Relaxed surfaces of Ca2TiRuO6 (P21/c)

Miller indices refer to the conventional cell with roughly a = 7.6 Å, b = 5.4 Å, c = 5.5 Å, beta = 90.0°. A slab's termination, or an adsorbate's site, needn't be the most stable one. Unless it was free, the lattice is the bulk crystal's, which may come from another functional.

A (100) slab (4 Ca, 12 O, 2 Ru and 2 Ti atoms, net moment 4 μB), relaxed in RPBE with the first 10 atoms held:
20
Lattice="5.4442 0 0 0 5.5647 0 0 0 21.2185" pbc="T T F"
O 3.114 0.101 6.277
O 5.052 2.884 6.277
Ca 2.828 2.398 6.52
Ca 5.338 5.181 6.52
O 1.081 1.07 7.894
O 1.641 3.852 7.894
Ru 0 2.73 8.242
Ru 2.722 5.513 8.242
O 3.803 1.609 8.591
O 4.363 4.391 8.591
O 0.458 2.6 10.256
O 2.265 5.382 10.256
Ca 5.343 0.153 10.434
Ca 2.823 2.935 10.434
O 3.922 1.369 11.911
O 4.245 4.151 11.911
Ti 2.599 0.051 12.073
Ti 0.123 2.834 12.073
O 1.181 1.111 12.456
O 1.542 3.893 12.456

A (100) slab with Cl added as an adsorbate (4 Ca, 1 Cl, 12 O, 2 Ru and 2 Ti atoms, net moment 5 μB), relaxed in RPBE with the first 10 atoms held:
21
Lattice="5.4442 0 0 0 5.5647 0 0 0 21.2185" pbc="T T F"
O 1.193 1.141 6.303
O 1.529 3.923 6.303
Ti 2.62 0.106 6.675
Ti 0.103 2.889 6.675
O 3.923 1.406 6.89
O 4.243 4.188 6.89
Ca 5.394 0.228 8.494
O 0.441 2.618 8.498
Ca 2.772 3.011 8.494
O 2.281 5.401 8.498
O 3.849 1.567 10.006
O 4.344 4.367 10.061
Ru 5.406 2.72 10.508
Ru 2.763 5.535 10.527
O 1.638 3.851 10.93
O 1.1 1.069 10.971
O 3.279 0.16 12.322
O 4.889 2.833 12.305
Ca 2.629 2.457 12.537
Ca 0.082 5.09 12.51
Cl 1.556 3.964 14.531

A (100) slab (4 Ca, 12 O, 2 Ru and 2 Ti atoms, net moment 4 μB), relaxed in RPBE with the first 10 atoms held:
20
Lattice="5.4442 0 0 0 5.5647 0 0 0 21.2185" pbc="T T F"
O 1.193 1.141 6.303
O 1.529 3.923 6.303
Ti 2.62 0.106 6.675
Ti 0.103 2.889 6.675
O 3.923 1.406 6.89
O 4.243 4.188 6.89
Ca 5.394 0.228 8.494
O 0.441 2.618 8.498
Ca 2.772 3.011 8.494
O 2.281 5.401 8.498
O 3.778 1.649 10.189
O 4.388 4.431 10.189
Ru 0.011 2.742 10.528
Ru 2.711 5.524 10.528
O 1.072 1.077 10.865
O 1.65 3.859 10.864
Ca 2.834 2.417 12.245
Ca 5.332 5.199 12.244
O 3.099 0.112 12.491
O 5.067 2.894 12.492
